Relaxed structures from a DFT study of interstitial O in amorphous In-Zn oxide (In:Zn = 1:1)

They can include metastable forms and reference structures, such as a clean host or a free molecule. Learned potentials proposed many of the starting structures, and made any amorphous part.

A periodic cell (In36O91Zn36), relaxed in r2SCAN:
163
Lattice="12.8149 0 0 0 12.8149 0 0 0 12.8149" pbc="T T T"
O 1.806 2.128 0.017
O 11.164 11.925 0.331
O 1.135 11.567 0.439
O 3.002 9.236 0.59
In 9.725 10.421 0.692
In 5.223 12.67 0.71
O 6.481 1.576 0.802
Zn 4.876 8.938 0.866
O 8.892 3.719 1.078
In 4.641 5.531 1.248
Zn 11.809 1.935 1.337
Zn 7.608 5.149 1.25
O 0.674 6.361 1.284
O 5.622 10.713 1.293
O 3.855 3.498 1.472
O 11.613 3.849 1.47
O 8.281 6.933 1.502
In 10.414 7.128 1.54
Zn 12.609 12.303 1.605
In 8.356 0.861 1.656
Zn 2.149 10.469 1.791
O 5.539 7.45 1.854
O 10.76 9.074 1.931
In 2.318 2.039 2.112
O 8.673 11.677 2.061
O 4.135 0.9 2.374
O 0.417 1.161 2.378
O 10.196 1.437 2.477
In 5.548 2.56 2.494
O 6.204 4.611 2.486
Zn 6.988 10.909 2.641
Zn 1.642 7.278 2.682
In 12.715 4.958 2.837
In 9.877 3.558 2.933
O 3.369 6.215 2.94
Zn 7.262 7.82 2.889
O 1.144 9.088 3.008
O 10.724 5.872 3.107
O 12.039 11.461 3.185
O 1.509 3.558 3.311
O 7.253 1.582 3.38
Zn 12.035 9.512 3.363
O 2.543 11.491 3.437
Zn 4.63 7.492 3.643
Zn 10.502 12.662 3.679
O 7.533 9.471 3.837
Zn 4.048 12.626 4.048
O 11.568 3.492 4.153
O 5.94 11.805 4.229
Zn 0.16 2.168 4.332
O 0.878 6.134 4.287
O 8.548 4.438 4.388
In 2.802 4.769 4.375
Zn 2.407 9.707 4.413
O 4.656 3.619 4.524
In 6.422 4.867 4.511
O 6.379 6.978 4.503
In 0.7 12.149 4.548
O 4.147 9.002 4.618
Zn 9.805 6.089 4.741
O 1.729 1.127 4.829
O 11.797 0.577 5.03
O 11.197 9.688 5.117
O 9.159 12.176 5.077
In 7.299 0.433 5.157
In 9.168 9.875 5.264
In 5.804 10.014 5.34
O 9.241 7.663 5.688
O 4.332 0.765 5.801
O 1.226 10.487 5.766
Zn 5.061 2.566 6.118
Zn 11.289 3.569 6.059
O 7.091 2.282 6.217
O 2.747 5.591 6.286
In 0.577 5.932 6.384
In 7.274 7.313 6.448
O 0.296 3.842 6.482
In 8.512 3.831 6.51
O 10.252 5.193 6.464
Zn 12.464 9.531 6.548
Zn 2.461 1.013 6.557
O 6.746 5.146 6.554
O 7.474 9.628 6.587
In 10.636 0.225 6.722
O 10.11 2.293 7.006
O 12.338 7.599 7.128
O 4.646 10.555 7.063
Zn 2.626 10.444 7.22
O 6.905 12.641 7.201
Zn 4.893 12.454 7.292
Zn 3.497 7.095 7.36
O 5.386 7.614 7.388
In 10.333 7.034 7.603
O 9.858 11.316 7.628
O 2.397 8.599 7.729
O 12.429 0.574 7.81
Zn 0.249 2.387 7.797
O 2.487 12.316 7.84
O 2.235 2.602 7.866
Zn 7.94 11.203 7.912
O 5.096 2.971 8.028
Zn 2.505 4.537 8.096
Zn 5.579 4.904 8.139
O 8.267 6.832 8.21
In 6.888 1.768 8.445
O 12.714 10.132 8.425
O 8.261 3.654 8.574
O 0.997 5.804 8.553
Zn 5.413 9.87 8.67
O 3.878 5.717 8.759
O 5.607 7.963 8.818
In 0.935 8.032 9.049
O 10.089 8.648 9.041
O 5.029 0.475 9.059
In 0.75 12.152 9.055
In 9.972 2.566 9.235
O 8.753 0.854 9.306
In 3.506 1.847 9.299
In 10.816 10.54 9.291
O 12.025 3.051 9.397
Zn 8.075 8.389 9.372
O 10.62 5.903 9.456
O 7.323 10.16 9.491
Zn 12.348 5.063 9.555
In 8.384 5.398 9.834
O 6.234 5.381 9.956
O 1.633 0.969 10.309
O 4.658 10.336 10.402
O 11.663 12.142 10.399
In 4.56 6.739 10.528
O 6.665 2.228 10.618
O 1.378 10.751 10.616
Zn 4.789 12.285 10.599
O 3.715 3.282 10.714
O 2.65 7.757 10.702
Zn 7.745 0.433 10.888
Zn 5.535 3.835 10.888
In 10.67 7.595 10.893
O 12.804 7.622 10.853
O 9.369 3.802 11.034
O 8.494 7.214 10.955
In 0.517 2.561 11.112
O 0.221 4.642 11.443
In 2.958 9.728 11.409
In 6.566 10.096 11.516
O 10.791 9.649 11.589
Zn 10.661 0.428 11.738
O 6.463 12.156 11.712
O 5.685 8.11 11.894
In 12.524 10.758 11.872
In 1.334 6.454 12.091
Zn 1.991 0.224 12.166
O 11.613 2.078 12.19
O 3.725 12.34 12.178
In 7.78 2.907 12.265
O 3.394 5.651 12.333
O 8.913 1.004 12.377
In 10.943 4.256 12.37
Zn 3.14 3.581 12.467
O 10.72 6.304 12.549
O 6.336 4.578 12.629
Zn 7.526 7.581 12.578
O 8.048 9.482 12.8

A periodic cell (In36O91Zn36), relaxed in HSE06:
163
Lattice="12.8149 0 0 0 12.8149 0 0 0 12.8149" pbc="T T T"
O 1.793 2.155 0.014
O 11.16 11.915 0.34
O 1.127 11.591 0.434
O 3.018 9.282 0.545
In 9.725 10.418 0.695
In 5.24 12.68 0.707
O 6.492 1.566 0.813
Zn 4.883 8.956 0.847
O 8.862 3.698 1.12
Zn 11.788 1.957 1.344
Zn 7.589 5.136 1.266
In 4.619 5.532 1.271
O 0.712 6.318 1.27
O 5.622 10.737 1.299
O 3.86 3.501 1.475
O 11.588 3.87 1.463
O 8.261 6.93 1.486
In 10.378 7.121 1.542
Zn 12.611 12.307 1.618
In 8.357 0.869 1.669
Zn 2.144 10.475 1.769
O 5.508 7.454 1.851
O 10.733 9.06 1.929
O 8.66 11.684 2.037
In 2.317 2.053 2.092
O 4.126 0.922 2.377
O 0.414 1.182 2.359
O 10.186 1.439 2.496
In 5.551 2.558 2.481
O 6.179 4.609 2.499
Zn 1.626 7.258 2.684
Zn 6.984 10.923 2.654
In 12.713 4.945 2.829
In 9.876 3.56 2.938
Zn 7.234 7.812 2.879
O 3.369 6.211 2.965
O 1.143 9.078 2.985
O 10.725 5.881 3.103
O 12.049 11.465 3.198
O 1.518 3.554 3.31
O 7.225 1.56 3.387
Zn 12.025 9.514 3.35
O 2.536 11.49 3.431
Zn 4.634 7.489 3.659
Zn 10.501 12.663 3.707
O 7.53 9.464 3.821
Zn 4.04 12.641 4.043
O 11.571 3.485 4.139
Zn 0.155 2.141 4.308
O 0.858 6.114 4.28
O 5.938 11.806 4.251
O 8.547 4.421 4.391
In 2.805 4.759 4.373
Zn 2.408 9.709 4.383
O 4.66 3.64 4.55
In 6.427 4.859 4.515
O 6.384 6.961 4.505
O 4.155 9.011 4.62
In 0.699 12.129 4.566
Zn 9.802 6.076 4.743
O 1.707 1.097 4.848
O 11.794 0.555 5.055
O 11.172 9.672 5.109
O 9.146 12.159 5.086
In 7.304 0.426 5.167
In 9.149 9.851 5.226
In 5.794 10.025 5.349
O 9.229 7.651 5.689
O 4.319 0.769 5.811
O 1.223 10.463 5.752
Zn 11.28 3.568 6.045
Zn 5.077 2.554 6.121
O 7.109 2.272 6.229
O 2.728 5.592 6.269
In 0.57 5.913 6.37
In 7.273 7.306 6.448
O 0.273 3.842 6.503
In 8.509 3.829 6.517
O 6.762 5.146 6.548
O 10.239 5.187 6.465
Zn 12.456 9.514 6.535
Zn 2.455 1.002 6.572
O 7.473 9.627 6.559
In 10.646 0.235 6.749
O 10.111 2.294 7.012
O 12.329 7.573 7.112
O 4.644 10.555 7.069
Zn 2.614 10.427 7.22
O 6.901 12.644 7.208
Zn 4.89 12.456 7.297
Zn 3.498 7.084 7.361
O 5.395 7.597 7.4
In 10.327 7.026 7.601
O 9.868 11.355 7.673
O 12.433 0.572 7.829
Zn 0.248 2.39 7.823
O 2.394 8.584 7.751
O 2.464 12.293 7.84
O 2.242 2.598 7.876
Zn 7.948 11.197 7.891
O 5.119 2.97 8.034
Zn 2.506 4.542 8.078
Zn 5.596 4.899 8.147
O 8.271 6.845 8.208
O 12.724 10.123 8.419
In 6.891 1.766 8.451
O 0.992 5.796 8.534
O 8.272 3.679 8.578
Zn 5.404 9.862 8.679
O 3.887 5.707 8.754
O 5.585 7.954 8.796
In 0.915 7.993 9.017
O 10.118 8.649 9.043
O 5.008 0.492 9.06
In 0.754 12.154 9.063
In 9.96 2.589 9.235
O 8.748 0.892 9.313
In 3.515 1.872 9.309
In 10.846 10.534 9.286
O 12.005 3.05 9.412
Zn 8.113 8.398 9.377
Zn 12.347 5.06 9.549
O 10.623 5.913 9.45
O 7.314 10.149 9.474
In 8.391 5.413 9.833
O 6.243 5.394 9.967
O 1.621 0.989 10.304
O 4.644 10.343 10.412
O 11.663 12.131 10.406
In 4.573 6.732 10.516
O 6.694 2.241 10.625
O 1.38 10.766 10.631
Zn 4.799 12.288 10.601
O 3.736 3.289 10.718
O 2.663 7.719 10.701
O 0.009 7.574 10.823
Zn 7.746 0.459 10.906
Zn 5.557 3.835 10.901
In 10.694 7.595 10.893
O 9.38 3.828 11.049
O 8.524 7.213 10.951
In 0.5 2.554 11.117
O 0.223 4.631 11.437
In 2.941 9.682 11.359
In 6.573 10.102 11.492
O 10.838 9.632 11.596
O 6.474 12.145 11.7
Zn 10.664 0.429 11.759
O 5.696 8.127 11.875
In 12.527 10.781 11.876
In 1.347 6.43 12.083
Zn 1.991 0.239 12.159
O 11.61 2.086 12.194
O 3.759 12.489 12.172
In 7.802 2.918 12.273
O 3.406 5.651 12.346
O 8.915 1.018 12.394
In 10.968 4.279 12.355
Zn 3.145 3.584 12.465
O 6.353 4.558 12.635
O 10.74 6.319 12.559
Zn 7.536 7.6 12.556
O 8.068 9.501 12.755

A periodic cell (In36O91Zn36, charge -1, net moment 1 μB), relaxed in r2SCAN:
163
Lattice="12.8149 0 0 0 12.8149 0 0 0 12.8149" pbc="T T T"
O 1.832 2.08 0.019
O 11.122 11.878 0.326
O 1.101 11.537 0.431
O 3.059 9.273 0.613
In 5.229 12.595 0.639
In 9.634 10.395 0.655
O 6.462 1.512 0.769
Zn 4.956 9.043 0.93
O 8.898 3.718 1.055
Zn 7.599 5.144 1.213
Zn 11.802 1.92 1.347
In 4.646 5.524 1.25
O 0.713 6.357 1.285
O 3.843 3.486 1.466
O 11.62 3.839 1.468
O 8.299 6.923 1.484
In 10.429 7.124 1.524
O 5.52 10.784 1.543
Zn 12.567 12.266 1.592
In 8.333 0.816 1.663
O 5.568 7.452 1.813
Zn 2.157 10.477 1.798
O 10.714 9.078 1.911
In 2.314 2.001 2.126
O 8.642 11.642 2.085
O 4.127 0.867 2.357
O 0.404 1.128 2.374
O 10.173 1.435 2.467
In 5.534 2.523 2.45
O 6.208 4.57 2.461
Zn 1.662 7.291 2.688
In 12.719 4.964 2.829
Zn 6.967 10.931 2.792
In 9.87 3.561 2.918
O 3.392 6.222 2.935
Zn 7.302 7.825 2.886
O 1.106 9.091 2.988
O 10.724 5.88 3.108
O 12.014 11.462 3.199
O 1.507 3.553 3.292
Zn 11.994 9.512 3.35
O 7.216 1.548 3.365
O 2.501 11.523 3.444
Zn 4.68 7.492 3.628
Zn 10.489 12.671 3.683
O 7.535 9.437 3.896
Zn 4.093 12.57 4.039
O 11.562 3.495 4.138
Zn 0.149 2.18 4.33
O 0.9 6.122 4.284
O 8.546 4.429 4.379
In 2.805 4.77 4.355
O 6.418 6.924 4.431
O 4.123 9.09 4.393
Zn 2.359 9.72 4.404
O 5.934 11.766 4.377
O 4.641 3.623 4.524
In 6.421 4.835 4.492
In 0.688 12.169 4.538
Zn 9.76 6.114 4.723
O 1.712 1.156 4.832
O 11.793 0.591 5.035
O 11.168 9.644 5.107
O 9.143 12.224 5.063
In 7.28 0.443 5.183
In 9.153 9.906 5.326
In 5.726 9.896 5.468
O 9.196 7.652 5.719
O 4.318 0.785 5.81
O 1.173 10.478 5.77
Zn 11.278 3.57 6.043
Zn 5.041 2.582 6.13
O 7.07 2.316 6.196
O 2.774 5.62 6.271
O 10.244 5.192 6.434
In 0.609 5.927 6.4
In 8.499 3.85 6.515
O 0.276 3.86 6.478
O 6.723 5.171 6.547
In 7.208 7.328 6.471
Zn 2.461 1.053 6.551
Zn 12.356 9.574 6.6
O 7.512 9.714 6.649
In 10.618 0.244 6.722
O 5.311 8.075 6.881
O 10.086 2.317 6.992
O 4.517 10.656 7.041
O 12.397 7.6 7.13
Zn 3.65 7.142 7.154
Zn 2.536 10.572 7.199
Zn 4.947 12.472 7.29
O 6.937 12.705 7.264
O 9.899 11.284 7.523
In 10.352 6.996 7.582
Zn 0.267 2.422 7.813
O 12.351 0.646 7.868
O 2.241 2.693 7.873
O 2.653 8.715 7.919
Zn 7.935 11.224 7.932
O 2.358 12.414 7.871
O 5.092 2.998 8.039
Zn 2.619 4.627 8.148
Zn 5.633 4.89 8.163
O 8.256 6.795 8.205
In 6.885 1.788 8.472
Zn 4.791 9.293 8.455
O 12.629 10.127 8.46
O 8.249 3.655 8.58
O 1.075 5.835 8.577
O 4.01 5.9 8.679
O 4.987 0.511 9.047
O 10.191 8.543 9.016
In 1.006 8.101 9.055
In 0.621 12.128 9.066
In 9.991 2.573 9.225
O 8.778 0.869 9.331
In 3.425 1.809 9.299
Zn 8.138 8.378 9.346
O 12.04 3.076 9.417
O 10.642 5.84 9.44
In 10.55 10.533 9.36
Zn 12.412 5.082 9.565
O 6.079 8.262 9.592
O 8.15 10.374 9.682
In 8.39 5.395 9.858
O 6.24 5.341 9.994
O 4.589 10.307 10.192
O 1.586 0.942 10.325
O 11.583 12.088 10.403
Zn 4.761 12.21 10.506
O 6.644 2.178 10.629
In 4.629 6.766 10.568
O 1.342 10.704 10.611
O 3.664 3.302 10.671
O 0.037 7.598 10.835
O 2.708 7.782 10.756
Zn 7.742 0.33 10.873
Zn 5.512 3.784 10.891
In 10.722 7.545 10.873
O 9.367 3.778 11.036
O 8.553 7.185 10.997
In 0.515 2.553 11.134
In 6.611 9.974 11.129
In 2.992 9.794 11.439
O 0.257 4.631 11.461
O 10.758 9.582 11.615
O 6.417 12.024 11.624
Zn 10.639 0.404 11.743
In 12.484 10.704 11.857
O 5.66 8.12 12.009
In 1.38 6.46 12.09
O 3.699 12.204 12.122
Zn 1.984 0.176 12.162
O 11.602 2.054 12.198
In 7.784 2.858 12.252
O 3.428 5.63 12.325
O 8.88 0.948 12.378
In 10.942 4.236 12.367
Zn 3.145 3.559 12.46
O 6.331 4.508 12.624
O 10.794 6.283 12.554
Zn 7.563 7.641 12.586
O 7.903 9.557 12.755

A periodic cell (In36O91Zn36, charge -1, net moment 1 μB), relaxed in HSE06:
163
Lattice="12.8149 0 0 0 12.8149 0 0 0 12.8149" pbc="T T T"
O 1.831 2.097 0.015
O 11.134 11.883 0.332
O 1.101 11.566 0.43
O 3.065 9.298 0.576
In 5.229 12.608 0.645
In 9.67 10.411 0.694
O 6.466 1.503 0.784
Zn 4.956 9.025 0.897
O 8.851 3.674 1.117
Zn 7.576 5.118 1.242
Zn 11.762 1.946 1.348
In 4.625 5.523 1.286
O 0.745 6.316 1.272
O 3.842 3.49 1.474
O 11.588 3.868 1.458
O 8.283 6.9 1.462
In 10.391 7.112 1.525
O 5.559 10.786 1.486
Zn 12.581 12.282 1.608
In 8.329 0.836 1.683
O 5.543 7.43 1.807
Zn 2.151 10.478 1.774
O 10.723 9.055 1.903
In 2.307 2.019 2.112
O 8.653 11.667 2.091
O 4.109 0.887 2.36
O 0.391 1.165 2.352
In 5.536 2.515 2.44
O 10.162 1.44 2.493
O 6.178 4.554 2.483
Zn 1.647 7.27 2.689
In 12.713 4.952 2.824
Zn 6.967 10.931 2.782
In 9.867 3.563 2.932
Zn 7.275 7.805 2.861
O 3.385 6.215 2.964
O 1.106 9.08 2.964
O 10.72 5.888 3.106
O 12.021 11.466 3.204
O 1.511 3.553 3.295
Zn 11.993 9.514 3.346
O 7.18 1.519 3.381
O 2.491 11.525 3.434
Zn 4.689 7.485 3.641
Zn 10.476 12.662 3.707
O 7.554 9.423 3.849
Zn 4.088 12.579 4.039
O 11.565 3.492 4.13
Zn 0.128 2.141 4.295
O 0.873 6.108 4.276
O 8.541 4.409 4.388
In 2.8 4.764 4.36
O 6.435 6.899 4.425
O 4.135 9.101 4.37
Zn 2.367 9.72 4.362
O 5.933 11.754 4.383
In 6.421 4.826 4.503
O 4.635 3.65 4.564
In 0.683 12.149 4.552
Zn 9.754 6.1 4.73
O 1.683 1.127 4.845
O 11.784 0.563 5.056
O 11.14 9.646 5.101
O 9.135 12.21 5.092
In 7.279 0.42 5.198
In 9.127 9.873 5.267
In 5.709 9.893 5.472
O 9.185 7.643 5.722
O 1.163 10.447 5.739
O 4.309 0.789 5.816
Zn 11.272 3.582 6.036
Zn 5.064 2.569 6.136
O 7.093 2.296 6.212
O 2.744 5.635 6.255
O 10.224 5.192 6.443
In 0.594 5.928 6.383
In 8.496 3.844 6.524
O 0.252 3.882 6.517
In 7.204 7.319 6.463
Zn 2.457 1.05 6.556
O 6.734 5.162 6.551
Zn 12.358 9.546 6.578
O 7.514 9.728 6.601
In 10.624 0.256 6.75
O 5.316 8.066 6.837
O 10.094 2.324 7.003
O 4.486 10.665 7.014
O 12.376 7.582 7.116
Zn 3.674 7.123 7.162
Zn 2.498 10.561 7.181
Zn 4.938 12.475 7.298
O 6.927 12.701 7.283
In 10.329 6.999 7.585
O 9.902 11.34 7.609
Zn 0.264 2.431 7.836
O 12.363 0.648 7.878
O 2.25 2.688 7.875
O 2.647 8.703 7.927
Zn 7.939 11.2 7.928
O 2.338 12.391 7.855
O 5.121 2.983 8.052
Zn 2.6 4.634 8.113
Zn 5.648 4.879 8.181
O 8.244 6.822 8.209
Zn 4.703 9.331 8.432
O 12.67 10.128 8.445
In 6.899 1.778 8.475
O 8.262 3.678 8.587
O 1.065 5.844 8.56
O 4.006 5.868 8.681
In 1.012 8.055 9.039
O 10.209 8.558 9.012
O 4.96 0.512 9.059
In 0.644 12.15 9.074
In 9.986 2.605 9.229
O 8.787 0.91 9.344
In 3.455 1.853 9.302
In 10.663 10.518 9.337
O 12.026 3.084 9.436
O 10.636 5.859 9.437
O 5.934 8.118 9.415
Zn 8.147 8.393 9.367
Zn 12.407 5.094 9.559
O 8.016 10.317 9.679
In 8.392 5.414 9.854
O 6.248 5.343 10.012
O 4.644 10.274 10.226
O 1.599 0.975 10.315
O 11.618 12.096 10.41
Zn 4.779 12.193 10.509
O 6.681 2.188 10.633
In 4.608 6.729 10.588
O 1.369 10.733 10.628
O 3.694 3.306 10.69
O 0.045 7.55 10.804
O 2.704 7.759 10.762
Zn 7.748 0.38 10.895
Zn 5.543 3.776 10.91
In 10.73 7.561 10.869
O 8.562 7.198 10.982
In 0.51 2.548 11.136
O 9.383 3.813 11.058
In 6.643 10.035 11.239
In 3.003 9.767 11.406
O 0.265 4.624 11.456
O 10.817 9.595 11.59
O 6.429 12.065 11.642
Zn 10.649 0.411 11.757
O 5.705 8.177 11.928
In 12.507 10.738 11.863
Zn 2.003 0.19 12.148
In 1.381 6.453 12.088
O 3.723 12.255 12.122
O 11.607 2.07 12.196
In 7.813 2.873 12.261
In 10.986 4.27 12.341
O 3.444 5.643 12.337
O 8.893 0.968 12.401
Zn 3.152 3.566 12.465
O 6.347 4.482 12.636
O 10.803 6.307 12.554
Zn 7.558 7.646 12.57
O 7.978 9.552 12.782

A periodic cell (In36O91Zn36, charge -1, net moment 1 μB), relaxed in HSE06:
163
Lattice="12.8149 0 0 0 12.8149 0 0 0 12.8149" pbc="T T T"
O 1.845 2.094 0.026
O 7.875 9.35 0.246
O 1.215 11.584 0.45
O 11.243 11.808 0.409
In 9.671 10.367 0.485
In 5.257 12.631 0.544
O 6.453 1.523 0.75
O 3.144 9.311 0.676
Zn 5.062 9.075 0.887
O 8.651 3.408 1.15
Zn 7.533 4.966 1.216
In 4.597 5.578 1.313
O 0.638 6.343 1.325
Zn 11.792 1.941 1.48
O 3.819 3.511 1.499
O 11.477 3.854 1.518
O 8.258 6.745 1.498
In 10.335 7.167 1.55
O 5.604 10.857 1.461
In 8.317 0.918 1.711
Zn 12.667 12.264 1.663
O 5.524 7.488 1.848
Zn 2.231 10.496 1.84
O 10.566 9.104 2.042
O 8.771 11.722 2.112
In 2.3 2.043 2.155
O 4.101 0.888 2.329
O 0.447 1.133 2.391
In 5.509 2.515 2.441
O 6.143 4.533 2.518
O 10.17 1.408 2.568
Zn 1.578 7.292 2.725
Zn 7.057 10.95 2.696
Zn 7.263 7.746 2.83
In 12.637 4.966 2.872
In 9.81 3.519 2.958
O 3.342 6.264 2.963
O 1.072 9.124 2.989
O 10.695 5.914 3.125
O 1.505 3.604 3.324
O 12.005 11.576 3.314
O 7.144 1.538 3.398
Zn 11.956 9.579 3.355
O 2.529 11.521 3.495
Zn 10.237 12.417 3.507
Zn 4.648 7.527 3.643
O 7.529 9.407 3.757
Zn 4.115 12.623 4.027
O 11.524 3.463 4.146
O 0.862 6.107 4.311
O 5.972 11.789 4.327
O 8.503 4.389 4.412
In 2.8 4.835 4.397
Zn 2.316 9.713 4.429
In 6.382 4.851 4.523
O 6.369 6.938 4.478
O 4.081 9.055 4.535
Zn 0.363 2.448 4.63
O 4.598 3.677 4.61
In 0.741 12.209 4.594
Zn 9.755 6.035 4.759
O 1.777 1.16 4.871
In 9.111 9.64 5.134
O 11.111 9.714 5.129
O 9.164 12.358 5.142
In 7.247 0.471 5.231
O 11.969 0.617 5.434
In 5.711 9.972 5.381
O 9.126 7.568 5.718
O 4.363 0.798 5.825
O 1.137 10.484 5.78
Zn 11.205 3.555 6.054
Zn 5.041 2.617 6.189
O 7.05 2.308 6.285
O 0.282 3.719 6.317
O 2.775 5.668 6.307
In 0.591 5.914 6.421
O 10.181 5.146 6.497
In 7.138 7.313 6.503
O 7.491 9.682 6.456
Zn 2.519 1.025 6.614
In 8.429 3.86 6.573
O 6.675 5.172 6.585
Zn 12.377 9.492 6.608
In 10.406 0.237 6.804
O 10.03 2.32 7.046
O 12.21 7.529 6.959
O 4.571 10.658 7.02
O 5.342 8 7.246
Zn 2.593 10.491 7.199
Zn 4.967 12.489 7.308
O 6.949 12.694 7.308
Zn 3.57 7.216 7.363
In 10.322 6.981 7.629
O 12.323 0.647 7.776
Zn 0.272 2.473 7.846
O 2.356 8.666 7.824
Zn 7.86 11.087 7.841
O 9.771 11.393 7.826
O 2.262 2.623 7.902
O 2.33 12.317 7.851
O 5.084 3.048 8.1
Zn 2.611 4.604 8.123
Zn 5.572 4.963 8.239
O 8.25 6.822 8.221
O 0.969 5.557 8.444
Zn 5.267 9.476 8.485
O 12.559 10.177 8.492
In 6.858 1.805 8.606
O 8.236 3.716 8.642
O 3.913 5.903 8.837
In 0.639 12.138 9.038
O 4.97 0.548 9.068
O 10.192 8.614 9.136
In 9.984 2.666 9.237
O 7.121 9.858 9.254
O 8.724 1.032 9.435
In 3.522 1.945 9.383
O 12.03 3.038 9.446
Zn 8.247 8.35 9.391
In 1.05 8.526 9.372
O 10.573 5.831 9.482
In 10.588 10.614 9.548
Zn 12.408 5.184 9.649
In 8.368 5.428 9.893
O 6.223 5.541 10.007
O 4.618 10.186 10.158
O 1.635 0.942 10.323
Zn 4.878 12.076 10.408
O 11.83 12.109 10.502
O 1.366 10.397 10.587
O 6.54 2.418 10.671
O 3.703 3.423 10.744
O 0.014 7.285 10.663
In 4.45 6.694 10.774
In 10.723 7.508 10.934
O 2.635 7.832 10.883
Zn 8.198 12.683 10.884
O 8.525 7.222 11.03
In 0.497 2.495 11.141
O 9.393 3.808 11.107
Zn 5.55 4.005 11.061
O 9.092 10.973 11.063
In 6.91 10.027 11.35
O 0.234 4.565 11.519
In 3.139 9.823 11.523
O 6.47 12.051 11.579
O 5.661 8.187 11.835
Zn 10.775 0.345 11.882
O 11.123 9.32 11.934
In 12.623 10.697 11.961
O 3.746 12.152 12.03
In 7.923 2.612 12.112
In 1.286 6.438 12.15
Zn 2.092 0.238 12.183
O 11.639 2.052 12.283
In 11.026 4.24 12.367
O 3.283 5.674 12.406
O 8.971 0.851 12.453
Zn 3.098 3.606 12.506
O 10.764 6.263 12.615
Zn 7.382 7.436 12.614
O 6.111 5.049 12.676

A periodic cell (In36O91Zn36, charge -1, net moment 1 μB), relaxed in HSE06:
163
Lattice="12.8149 0 0 0 12.8149 0 0 0 12.8149" pbc="T T T"
O 1.847 2.097 0.029
O 7.918 9.399 0.106
O 1.166 11.536 0.394
O 11.176 11.779 0.395
In 5.243 12.626 0.567
O 3.058 9.263 0.66
O 6.486 1.497 0.753
In 9.665 10.312 0.761
Zn 4.95 9.01 0.937
O 8.697 3.5 1.086
Zn 7.507 5.004 1.192
Zn 11.812 1.945 1.441
In 4.578 5.562 1.35
O 0.609 6.346 1.356
O 5.547 10.801 1.41
O 3.829 3.493 1.513
O 11.512 3.848 1.496
O 8.237 6.788 1.502
In 10.34 7.113 1.553
Zn 12.641 12.25 1.604
In 8.335 0.827 1.716
Zn 2.168 10.479 1.826
O 5.498 7.472 1.902
O 8.622 11.647 2.051
In 2.305 2.04 2.159
O 10.515 9.01 2.199
O 4.117 0.883 2.326
O 0.45 1.11 2.355
In 5.541 2.503 2.433
O 10.164 1.438 2.508
O 6.16 4.522 2.527
Zn 6.947 10.934 2.713
Zn 1.581 7.263 2.76
In 9.808 3.56 2.927
In 12.643 4.942 2.892
Zn 7.251 7.756 2.873
O 3.333 6.23 3.009
O 1.091 9.094 3.014
O 10.657 5.849 3.121
O 12.052 11.488 3.224
O 1.487 3.566 3.346
O 7.179 1.53 3.384
Zn 11.98 9.536 3.405
O 2.524 11.527 3.458
Zn 4.631 7.495 3.704
Zn 10.545 12.719 3.741
O 7.485 9.425 3.802
Zn 4.087 12.634 4.041
O 11.513 3.477 4.142
O 0.851 6.09 4.333
O 5.941 11.806 4.331
O 8.505 4.405 4.406
In 2.772 4.788 4.437
Zn 2.351 9.735 4.415
In 6.385 4.842 4.54
O 6.372 6.929 4.503
Zn 0.233 2.311 4.57
O 4.598 3.679 4.627
O 4.099 9.051 4.569
In 0.708 12.204 4.557
Zn 9.726 6.089 4.755
O 1.746 1.149 4.897
O 11.839 0.624 5.098
In 9.121 9.811 5.141
O 9.155 12.268 5.08
In 7.292 0.459 5.215
O 11.135 9.743 5.155
In 5.731 9.984 5.395
O 9.147 7.646 5.707
O 4.332 0.805 5.834
O 1.182 10.51 5.767
Zn 11.23 3.627 6.051
O 7.068 2.314 6.245
Zn 5.057 2.6 6.184
O 2.774 5.671 6.331
O 0.284 3.766 6.385
In 0.603 5.931 6.45
O 10.174 5.193 6.489
In 7.177 7.34 6.501
O 7.502 9.727 6.491
Zn 2.493 1.03 6.629
In 8.454 3.856 6.551
O 6.707 5.186 6.597
Zn 12.445 9.489 6.554
In 10.617 0.276 6.73
O 10.081 2.335 7.02
O 12.241 7.552 6.975
O 4.59 10.661 7.047
Zn 2.6 10.502 7.205
O 5.389 8.002 7.299
Zn 4.953 12.505 7.311
O 6.933 12.725 7.298
Zn 3.619 7.212 7.373
In 10.328 7.03 7.609
O 9.809 11.423 7.642
Zn 0.266 2.431 7.844
O 2.401 8.665 7.812
Zn 7.893 11.159 7.828
O 12.327 0.642 7.948
O 2.258 2.663 7.938
O 2.381 12.33 7.885
O 5.118 3.034 8.099
Zn 2.575 4.641 8.16
Zn 5.598 4.956 8.237
O 8.268 6.877 8.235
O 12.656 10.182 8.416
O 1 5.74 8.53
Zn 5.305 9.506 8.493
In 6.883 1.812 8.587
O 8.265 3.707 8.62
O 3.938 5.881 8.843
O 4.978 0.547 9.083
O 10.23 8.639 9.13
In 0.694 12.156 9.09
In 10.013 2.632 9.205
In 1.083 8.396 9.325
O 7.179 9.945 9.315
In 10.739 10.631 9.257
O 8.732 1.015 9.41
In 3.55 1.968 9.375
O 12.045 3.095 9.447
Zn 8.276 8.403 9.422
O 10.595 5.882 9.477
Zn 12.391 5.153 9.619
In 8.398 5.43 9.86
O 6.252 5.508 10.012
O 4.665 10.17 10.225
O 1.649 0.944 10.35
Zn 4.835 12.105 10.432
O 11.786 12.017 10.505
O 1.326 10.364 10.576
O 9.042 10.961 10.634
O 6.584 2.386 10.682
O 3.735 3.425 10.759
In 4.453 6.624 10.801
O 0.002 7.432 10.79
O 2.662 7.798 10.849
Zn 8.12 12.72 10.86
O 8.524 7.215 11.013
In 10.703 7.54 10.957
In 0.516 2.518 11.134
O 9.42 3.786 11.067
Zn 5.594 3.971 11.073
In 6.665 9.985 11.389
O 0.231 4.589 11.512
In 3.08 9.792 11.511
O 6.459 12.046 11.584
Zn 10.796 0.328 11.859
O 5.63 8.124 11.891
In 12.543 10.601 11.945
In 7.974 2.601 12.122
O 10.967 9.311 12.079
O 3.728 12.142 12.051
Zn 2.062 0.221 12.2
In 1.265 6.442 12.181
O 11.648 2.033 12.25
O 8.976 0.793 12.416
In 11.017 4.233 12.355
O 3.25 5.666 12.441
Zn 3.109 3.602 12.516
O 10.74 6.247 12.606
Zn 7.426 7.477 12.61
O 6.057 5.047 12.686
